Relaxed structures from a DFT study of randomly placed Fe vacancies in FeSi2 (P4/mmm); 6.2 per 100 lattice sites, or 19% of the Fe sites

They can include metastable forms, forms that only their symmetry keeps from distorting, and reference structures, such as a clean host or a free molecule. Many lattices were held, and may come from another functional. Learned potentials proposed many of the starting structures, and made any amorphous part.

A periodic cell (52 Fe and 128 Si atoms), relaxed in PBEsol with the lattice free:
180
Lattice="-2.6522 7.9443 -10.2029 2.6606 -7.9399 -10.2015 -13.2887 -2.6495 0.0061" pbc="T T T"
Si -9.299 -1.431 -19.051
Si -6.698 -1.353 -19.026
Si -11.907 -1.341 -19.033
Si -3.985 -1.323 -18.975
Si -1.311 -1.322 -18.993
Si -11.956 -3.843 -16.659
Si -9.301 -3.844 -16.661
Si -6.621 -1.45 -16.653
Si -11.966 -1.445 -16.662
Si -9.295 -1.448 -16.669
Si -6.639 1.286 -16.688
Si -4.031 -3.884 -16.647
Si -6.644 -3.843 -16.646
Si -3.982 -1.324 -16.614
Si -1.319 -1.198 -16.629
Si -3.93 1.24 -16.649
Si -1.321 1.192 -16.642
Fe -5.332 -5.254 -15.293
Fe -10.623 -5.193 -15.292
Fe -7.985 -5.228 -15.298
Fe -2.612 -2.608 -15.297
Fe 0.037 -2.597 -15.292
Fe -13.293 -0.06 -15.293
Fe -10.633 -0.074 -15.313
Fe -7.982 -0.075 -15.299
Fe -5.344 -0.023 -15.294
Fe -7.963 2.624 -15.313
Fe -5.283 2.644 -15.327
Fe -2.634 2.575 -15.279
Si -9.296 -1.455 -13.964
Si -6.618 -1.461 -13.964
Si -11.968 -1.447 -13.953
Si -3.995 -1.332 -13.956
Si -3.904 4.016 -13.962
Si -1.368 4 -13.953
Si -11.89 -6.635 -13.944
Si -9.357 -6.621 -13.933
Si -6.652 -6.58 -13.897
Si -4.03 -3.88 -13.927
Si -1.301 -3.929 -13.897
Si -11.962 -3.835 -13.948
Si -9.302 -3.843 -13.938
Si -6.632 -3.845 -13.942
Si -1.313 -1.208 -13.931
Si -1.319 1.187 -13.938
Si -11.962 1.274 -13.924
Si -9.3 1.271 -13.925
Si -6.637 1.295 -13.919
Si -3.949 1.253 -13.928
Si -6.623 3.95 -13.922
Si -9.233 -6.553 -11.568
Si -4 -6.625 -11.585
Si -1.33 -6.616 -11.59
Si 1.33 -6.604 -11.607
Si -6.705 -6.541 -11.55
Si -11.973 -3.99 -11.591
Si -9.239 -4.042 -11.569
Si -6.687 -4.026 -11.571
Si -3.941 -3.919 -11.57
Si -1.378 -3.905 -11.552
Si 1.319 -3.942 -11.596
Si -11.967 -1.327 -11.593
Si -9.3 -1.313 -11.608
Si -6.626 -1.321 -11.607
Si -3.867 -1.338 -11.569
Si -14.594 1.32 -11.601
Si -11.961 1.315 -11.584
Si -9.307 1.324 -11.589
Si -6.626 1.312 -11.586
Si -3.932 1.284 -11.577
Si -1.357 1.284 -11.57
Si -14.562 4.021 -11.576
Si -9.352 4.023 -11.559
Si -6.637 3.965 -11.59
Si -3.978 3.965 -11.614
Si -1.455 -1.336 -11.543
Si -11.955 4.093 -11.544
Fe -7.958 -7.975 -10.217
Fe -2.67 -7.969 -10.187
Fe -10.603 -7.94 -10.221
Fe -5.337 -7.947 -10.212
Fe -0.005 -7.934 -10.191
Fe -10.634 -5.303 -10.173
Fe -5.283 -5.281 -10.191
Fe -2.646 -5.301 -10.209
Fe -0.004 -5.276 -10.201
Fe -10.613 -2.661 -10.218
Fe -7.971 -2.633 -10.201
Fe -5.303 -2.649 -10.196
Fe -0.04 -2.633 -10.174
Fe -13.295 -0.018 -10.171
Fe -10.633 -0.001 -10.17
Fe -7.969 0.018 -10.183
Fe -5.27 -0.013 -10.214
Fe -0.02 -0.012 -10.186
Fe -5.298 2.635 -10.19
Fe -13.271 2.668 -10.211
Fe -10.638 2.672 -10.219
Fe -7.977 2.661 -10.201
Fe -2.65 2.658 -10.205
Fe -7.972 5.288 -10.207
Fe -5.304 5.296 -10.201
Fe -2.639 5.323 -10.228
Si -6.698 -6.569 -8.851
Si -6.688 -4.023 -8.852
Si -3.857 -1.329 -8.869
Si -9.226 -6.579 -8.847
Si -3.998 -6.63 -8.814
Si -1.332 -6.613 -8.792
Si 1.346 -6.592 -8.799
Si -11.956 -3.969 -8.789
Si -9.231 -4.037 -8.847
Si 1.335 -3.974 -8.799
Si -3.931 -3.921 -8.845
Si -1.374 -3.932 -8.815
Si -11.955 -1.346 -8.788
Si -9.3 -1.336 -8.804
Si -6.62 -1.329 -8.818
Si -1.45 -1.321 -8.842
Si -9.309 1.348 -8.804
Si -6.623 1.323 -8.811
Si -3.926 1.274 -8.842
Si -1.37 1.279 -8.824
Si -14.608 1.355 -8.796
Si -11.959 1.355 -8.789
Si -14.564 4.013 -8.833
Si -9.351 4.008 -8.821
Si -6.639 3.974 -8.792
Si -3.969 3.984 -8.815
Si -11.956 4.088 -8.846
Si -9.315 -6.681 -6.499
Si -6.641 -6.683 -6.503
Si -9.323 -3.978 -6.499
Si -6.64 -3.987 -6.506
Si -3.982 -3.986 -6.503
Si -1.247 -3.941 -6.46
Si -1.255 -1.391 -6.473
Si -9.322 -1.324 -6.475
Si -6.642 -1.325 -6.488
Si -3.98 -1.321 -6.511
Si -3.981 1.344 -6.501
Si -9.322 1.366 -6.473
Si -6.647 1.36 -6.482
Si -1.259 1.396 -6.469
Si -3.972 4.014 -6.482
Si -12.028 -4.047 -6.443
Si 1.268 -3.951 -6.45
Si -12.021 -1.247 -6.441
Si -14.551 1.32 -6.445
Si -12.024 1.314 -6.437
Fe -10.616 -5.315 -5.107
Fe -7.962 -5.321 -5.101
Fe -7.981 -2.659 -5.105
Fe -5.326 -2.653 -5.081
Fe -2.667 -2.654 -5.108
Fe -13.283 -2.642 -5.085
Fe -10.657 -2.643 -5.085
Fe -10.622 0.026 -5.084
Fe -7.96 0.004 -5.103
Fe -5.302 0.016 -5.111
Fe -2.623 0.006 -5.113
Fe -5.336 2.684 -5.077
Fe -2.661 2.665 -5.126
Si -1.261 -1.39 -3.76
Si -1.262 1.412 -3.754
Si -12.01 -4.04 -3.73
Si -9.312 -3.992 -3.697
Si -6.645 -3.997 -3.697
Si -9.314 -1.314 -3.69
Si -6.644 -1.316 -3.694
Si -3.964 -1.313 -3.722
Si -12.02 -1.242 -3.729
Si -6.649 1.348 -3.712
Si -3.967 1.34 -3.722
Si -11.915 -1.361 -1.374
Si -6.71 -1.373 -1.351
Si -3.993 -1.324 -1.389
Si -1.334 -1.312 -1.414
Si -9.304 -1.449 -1.337
Fe -0.004 0.008 -0.015

A periodic cell (52 Fe and 128 Si atoms), relaxed in PBEsol with the lattice free:
180
Lattice="5.314 -5.3144 10.1766 10.6165 7.9639 0.0021 -5.3153 7.9759 10.1795" pbc="T T T"
Si 6.765 3.997 1.342
Si 9.235 6.581 1.347
Si 1.326 1.328 1.379
Si 4.002 3.99 1.403
Si 1.329 1.327 3.708
Si 3.992 1.334 3.713
Si 6.657 3.947 3.71
Si 9.284 3.854 3.728
Si 1.386 4.055 3.734
Si 3.924 6.577 3.726
Si 6.638 6.623 3.674
Si 9.294 6.611 3.691
Si 11.934 6.611 3.708
Si 6.624 9.297 3.695
Si 9.284 9.301 3.712
Si 3.913 4.047 3.75
Fe 2.663 -0.022 5.111
Fe 5.33 0.011 5.098
Fe 2.644 2.639 5.092
Fe 0.006 2.67 5.092
Fe 5.298 2.662 5.117
Fe -0.022 5.322 5.087
Fe 5.342 5.296 5.078
Fe 7.992 5.275 5.082
Fe 10.607 5.255 5.104
Fe 5.302 7.943 5.092
Fe 2.67 7.989 5.109
Fe 7.96 7.959 5.077
Fe 10.62 7.959 5.098
Fe 7.942 10.628 5.099
Si 9.389 1.4 6.424
Si 9.272 3.845 6.446
Si 6.689 3.94 6.443
Si 1.385 6.578 6.427
Si 6.55 12.031 6.436
Si 3.997 -1.343 6.491
Si 1.325 1.331 6.502
Si 3.988 1.334 6.516
Si 6.701 1.375 6.455
Si 11.925 3.936 6.477
Si -1.34 4.001 6.469
Si 3.923 4.046 6.46
Si 1.384 4.057 6.451
Si 3.928 6.57 6.453
Si 6.64 6.619 6.484
Si 9.287 6.613 6.474
Si 11.941 6.611 6.481
Si 3.972 9.304 6.511
Si 6.622 9.296 6.495
Si 9.281 9.302 6.474
Si 4.041 -1.26 8.835
Si 6.592 -1.257 8.833
Si 6.591 1.278 8.818
Si 1.398 1.4 8.847
Si 9.37 1.372 8.819
Si 1.388 3.927 8.817
Si 3.927 3.918 8.824
Si 9.331 3.926 8.817
Si 11.887 3.918 8.83
Si -1.335 3.976 8.791
Si 6.635 3.986 8.782
Si 14.593 3.983 8.791
Si -4.006 6.638 8.75
Si -1.324 6.647 8.761
Si 1.33 6.649 8.768
Si 9.288 6.635 8.801
Si 11.951 6.638 8.804
Si 4.039 6.708 8.815
Si 6.576 6.682 8.833
Si 6.54 9.234 8.845
Si 9.283 9.296 8.804
Si 1.381 9.358 8.827
Si 3.844 11.947 8.839
Si 6.608 11.942 8.775
Si 3.982 1.329 8.876
Si 11.935 1.343 8.856
Si 3.998 9.277 8.873
Fe -2.655 5.323 10.148
Fe 5.314 -2.668 10.175
Fe 7.958 -2.643 10.183
Fe 2.646 -0.003 10.2
Fe 7.998 0.008 10.167
Fe 10.661 -0.04 10.181
Fe 7.96 2.638 10.188
Fe -0.015 2.661 10.21
Fe 5.318 2.658 10.174
Fe 13.292 2.659 10.179
Fe 0.01 5.308 10.158
Fe 2.66 5.326 10.176
Fe 5.292 5.305 10.187
Fe 7.96 5.305 10.168
Fe 10.62 5.321 10.184
Fe 13.281 5.316 10.191
Fe -2.658 7.978 10.175
Fe -0.012 7.984 10.164
Fe 2.63 7.975 10.179
Fe 7.962 7.967 10.191
Fe 10.625 7.987 10.182
Fe 0.021 10.634 10.181
Fe 7.929 10.616 10.182
Fe 5.27 10.666 10.182
Fe 5.284 13.28 10.178
Si 4.056 -1.259 11.527
Si 6.595 -1.263 11.544
Si 4.011 1.315 11.51
Si 6.582 1.266 11.535
Si 11.934 1.34 11.489
Si 9.381 1.375 11.533
Si 3.94 3.935 11.535
Si 9.342 3.919 11.524
Si 11.888 3.914 11.528
Si 1.384 3.95 11.54
Si 4.036 6.714 11.535
Si 6.576 6.691 11.538
Si 6.555 9.249 11.546
Si 1.376 9.349 11.545
Si 4.001 9.269 11.511
Si 3.855 11.963 11.526
Si 1.382 1.376 11.565
Si -1.343 3.989 11.559
Si 6.642 3.981 11.56
Si 14.602 3.979 11.564
Si -3.999 6.637 11.554
Si -1.325 6.644 11.554
Si 1.331 6.648 11.56
Si 9.278 6.631 11.584
Si 11.951 6.632 11.588
Si -1.322 9.322 11.56
Si 9.273 9.297 11.592
Si 6.611 11.951 11.576
Si 3.976 -1.325 13.865
Si 1.308 1.325 13.933
Si 6.708 1.269 13.898
Si 3.93 1.373 13.881
Si 1.382 3.945 13.898
Si 3.941 3.939 13.89
Si -1.342 3.97 13.885
Si 6.647 3.988 13.886
Si 9.284 3.99 13.876
Si -1.315 6.641 13.89
Si 1.346 6.669 13.886
Si 4.013 6.69 13.891
Si 6.591 6.671 13.895
Si 9.329 6.71 13.93
Si 11.864 6.708 13.924
Si 9.337 9.234 13.932
Si 6.494 9.289 13.921
Si 1.362 9.355 13.912
Si 4.051 9.398 13.921
Si 6.588 11.885 13.922
Fe 2.649 -0.004 15.249
Fe 5.333 2.638 15.233
Fe -0.011 2.682 15.251
Fe 0.015 5.322 15.279
Fe 2.67 5.344 15.259
Fe 5.297 5.299 15.261
Fe 10.604 5.296 15.275
Fe 7.952 5.359 15.282
Fe 2.693 8.031 15.256
Fe 7.903 7.985 15.258
Fe 7.922 10.593 15.303
Fe 7.949 13.259 15.258
Si 1.313 1.331 16.567
Si 3.913 1.397 16.592
Si 1.402 3.92 16.601
Si 3.94 3.93 16.605
Si 4.028 6.709 16.606
Si 6.577 6.684 16.641
Si 9.329 6.708 16.641
Si 9.345 9.236 16.625
Si -1.331 3.973 16.651
Si 6.63 3.983 16.659
Si 1.36 6.66 16.667
Si 6.519 9.271 16.652
Si 1.328 3.999 18.947
Si 3.993 4.013 18.952
Si 3.993 6.66 18.957
Si 6.752 6.654 19.01
Si 9.227 9.247 18.985
Fe 10.618 10.604 20.336

A periodic cell (52 Fe and 128 Si atoms), relaxed in PBEsol with the lattice free:
180
Lattice="-10.6197 -5.3052 0 5.3137 -7.9655 -10.188 5.3129 -7.964 10.1864" pbc="T T T"
Si -4.095 -11.968 -8.833
Si -1.343 -11.949 -8.789
Si 1.356 -9.263 -8.792
Si 4.029 -9.226 -8.839
Si -1.389 -14.656 -6.457
Si -3.912 -14.644 -6.451
Si -3.955 -11.944 -6.484
Si 3.97 -11.936 -6.477
Si -3.963 -9.292 -6.483
Si 3.963 -9.285 -6.493
Si 1.29 -6.68 -6.472
Si 3.981 -6.656 -6.495
Si -1.28 -11.902 -6.443
Si 1.277 -11.904 -6.447
Si -1.2 -9.288 -6.434
Si 1.205 -9.287 -6.437
Fe -5.292 -13.273 -5.088
Fe -0.008 -13.282 -5.078
Fe 2.656 -13.264 -5.094
Fe -2.639 -13.245 -5.087
Fe 5.319 -13.245 -5.079
Fe -5.314 -10.619 -5.086
Fe -2.619 -10.593 -5.093
Fe 2.596 -10.605 -5.086
Fe 5.291 -10.596 -5.122
Fe -5.297 -7.969 -5.084
Fe -2.616 -7.983 -5.079
Fe 2.63 -7.978 -5.093
Fe 2.643 -5.324 -5.111
Si -1.399 -17.178 -3.744
Si -3.91 -14.674 -3.735
Si -1.391 -14.672 -3.738
Si 1.332 -14.607 -3.715
Si 4.048 -14.646 -3.743
Si -3.968 -11.936 -3.691
Si -1.307 -11.922 -3.698
Si 1.296 -11.926 -3.714
Si 3.977 -11.926 -3.714
Si 6.698 -11.869 -3.737
Si -6.64 -9.302 -3.685
Si -3.956 -9.298 -3.687
Si -1.206 -9.292 -3.724
Si 1.205 -9.284 -3.727
Si 3.976 -9.297 -3.698
Si -1.27 -6.684 -3.736
Si 1.278 -6.683 -3.74
Si -3.955 -6.633 -3.691
Si 3.972 -6.647 -3.702
Si 1.329 -3.986 -3.707
Si -1.356 -17.36 -1.381
Si 1.284 -17.299 -1.367
Si 3.974 -17.26 -1.404
Si -1.368 -14.559 -1.377
Si 1.313 -14.6 -1.388
Si 3.975 -14.586 -1.397
Si -3.966 -14.489 -1.367
Si 6.696 -14.546 -1.37
Si 6.677 -11.981 -1.382
Si 1.272 -11.882 -1.357
Si 3.989 -11.939 -1.383
Si -1.29 -9.365 -1.353
Si 1.283 -9.348 -1.356
Si 4.04 -9.25 -1.351
Si -1.335 -6.652 -1.397
Si 4.023 -6.693 -1.356
Si -9.328 -6.592 -1.355
Si 1.345 -6.644 -1.39
Si -3.984 -3.977 -1.405
Si -1.326 -3.987 -1.4
Si 1.343 -3.988 -1.376
Si 9.383 -14.505 -1.333
Si -3.972 -12.081 -1.338
Si -1.323 -11.924 -1.326
Si -4.033 -9.251 -1.348
Si -6.567 -9.235 -1.337
Si -6.58 -6.691 -1.339
Si -4.045 -6.71 -1.347
Fe 2.614 -18.604 0.005
Fe 5.319 -18.556 -0.018
Fe -0.032 -15.977 -0.01
Fe -2.644 -15.933 -0.007
Fe 2.641 -15.942 -0.01
Fe 5.324 -15.908 -0.001
Fe 8.011 -15.878 -0.015
Fe -0.005 -13.286 -0.014
Fe 2.641 -13.26 0.016
Fe 5.318 -13.274 0.001
Fe -5.305 -10.67 -0.007
Fe -2.701 -10.639 -0.002
Fe 2.695 -10.613 -0.004
Fe 5.363 -10.604 -0.005
Fe -2.635 -7.973 0.009
Fe 0.001 -7.965 0.002
Fe 2.646 -7.981 0.021
Fe -7.984 -7.949 0.006
Fe -7.986 -5.305 0.004
Fe -5.309 -5.286 0.012
Fe -2.667 -5.311 -0.015
Fe 0.005 -5.316 -0.005
Fe 2.691 -5.311 0.017
Fe -2.647 -2.63 0.002
Fe -0.008 -2.647 0.005
Si -1.353 -17.372 1.339
Si -1.37 -14.556 1.342
Si -3.961 -14.485 1.331
Si 9.385 -14.515 1.326
Si -3.969 -12.073 1.339
Si -1.301 -11.912 1.309
Si -4.045 -9.249 1.349
Si -4.05 -6.707 1.35
Si 1.286 -17.292 1.359
Si 3.972 -17.258 1.395
Si 1.312 -14.603 1.381
Si 3.976 -14.595 1.393
Si 6.698 -14.556 1.357
Si 6.686 -11.981 1.354
Si 1.259 -11.877 1.362
Si 3.998 -11.941 1.399
Si -1.278 -9.373 1.352
Si 1.271 -9.357 1.374
Si 4.039 -9.263 1.374
Si -6.563 -9.238 1.367
Si -6.58 -6.69 1.368
Si 4.032 -6.69 1.364
Si -9.326 -6.591 1.383
Si -1.336 -6.641 1.399
Si 1.34 -6.641 1.407
Si -3.98 -3.971 1.395
Si -1.336 -3.982 1.383
Si 1.334 -3.992 1.403
Si -1.32 -17.248 3.69
Si 4.034 -14.651 3.733
Si -3.98 -14.606 3.686
Si -1.308 -14.601 3.689
Si 1.353 -14.613 3.709
Si -3.981 -11.928 3.692
Si -1.317 -11.933 3.668
Si 1.404 -11.879 3.726
Si 3.931 -11.881 3.742
Si 6.638 -11.932 3.694
Si 3.92 -9.353 3.735
Si -3.975 -9.291 3.686
Si -6.714 -9.235 3.729
Si -1.248 -9.23 3.717
Si -1.257 -6.683 3.742
Si -3.979 -6.627 3.691
Si 3.972 -6.627 3.701
Si 1.387 -3.922 3.746
Si 1.331 -9.292 3.76
Si 1.267 -6.703 3.754
Fe -2.631 -15.927 5.096
Fe -5.301 -13.273 5.087
Fe -2.641 -13.271 5.082
Fe 0.026 -13.27 5.075
Fe 2.679 -13.299 5.089
Fe 5.312 -13.262 5.076
Fe -5.324 -10.604 5.083
Fe -2.641 -10.6 5.087
Fe -0.001 -10.63 5.097
Fe 5.324 -10.604 5.117
Fe -5.304 -7.97 5.085
Fe -2.641 -7.952 5.073
Fe 2.674 -7.964 5.091
Fe 2.638 -5.322 5.108
Si 1.41 -11.871 6.433
Si 3.929 -11.888 6.447
Si 1.34 -9.29 6.403
Si -1.249 -9.22 6.436
Si -3.971 -14.585 6.493
Si -1.314 -14.586 6.497
Si -3.973 -11.934 6.479
Si -1.316 -11.938 6.476
Si -3.977 -9.285 6.479
Si 3.916 -9.341 6.457
Si 1.284 -6.693 6.457
Si 3.977 -6.635 6.495
Si -4.098 -11.968 8.834
Si -1.338 -11.949 8.807
Si 1.345 -9.262 8.77
Si 4.03 -9.231 8.815
